Relaxed structures: Im-3m V(110) on F-43m AlAs(110)

4 cells of V(110) on 1 of AlAs(110), with [1-10] along [1-10]; the film is strained by −4.9% and −4.9% in the plane and +6.3% along its normal. The learned potential PET-MAD placed the film on the substrate, for up to three pairs of terminations. DFT then relaxed up to 6 Å on each side of the interface, with the rest of the substrate held and the rest of the film rigid, and the same atoms of each slab alone.

The interface (Al9As9V24), relaxed in r2SCAN+rVV10:
42
Lattice="4.0073 0 0 0 5.6672 0 0 0 43.2" pbc="T T F"
As 2 4.08 6.894
Al 4.004 5.238 7.573
Al 2.004 2.849 9.016
As 4.007 1.425 9.129
As 2.005 4.222 11.092
Al 0.002 5.653 11.132
As 0 1.417 13.115
Al 2.004 2.834 13.115
Al 0 0 15.119
As 2.004 4.25 15.119
As 0 1.417 17.122
Al 2.004 2.834 17.122
As 2.004 4.25 19.128
Al 0 5.66 19.116
As 0 1.419 21.1
Al 2.004 2.832 21.127
Al 0.001 0.381 23.301
As 2.004 4.071 23.252
V 0.001 4 25.127
V 2.004 2.531 25.244
V 2.004 5.536 25.28
V 0 1.239 25.631
V 2.005 4.063 27.459
V 2.004 1.227 27.576
V 0.001 2.687 27.58
V 0.001 5.437 27.561
V 0.001 1.238 29.793
V 2.005 2.657 29.792
V 0.001 4.072 29.766
V 2.004 5.484 29.787
V 2.004 1.241 32.047
V 0.001 2.657 32.047
V 2.004 4.074 32.047
V 0.001 5.491 32.047
V 0.001 1.239 34.28
V 2.005 2.656 34.28
V 0.001 4.073 34.28
V 2.005 5.49 34.28
V 2.004 1.238 36.401
V 0.001 2.655 36.401
V 2.004 4.071 36.401
V 0.001 5.488 36.401

The strained slab of Im-3m V(110) alone (V24), relaxed in r2SCAN+rVV10:
24
Lattice="4.0073 0 0 0 5.6672 0 0 0 24" pbc="T T F"
V 4.003 1.289 6.467
V 1.999 2.706 6.467
V 4.003 4.123 6.467
V 1.999 5.54 6.467
V 1.999 1.289 8.632
V 4.003 2.706 8.632
V 1.999 4.123 8.632
V 4.003 5.54 8.632
V 4.003 1.289 10.852
V 1.999 2.706 10.852
V 4.003 4.123 10.852
V 1.999 5.54 10.852
V 2 1.289 13.113
V 4.003 2.706 13.113
V 2 4.123 13.113
V 4.003 5.539 13.113
V 4.004 1.288 15.345
V 2 2.704 15.345
V 4.004 4.121 15.345
V 2 5.538 15.345
V 2 1.286 17.466
V 4.003 2.703 17.466
V 2 4.12 17.466
V 4.003 5.536 17.466
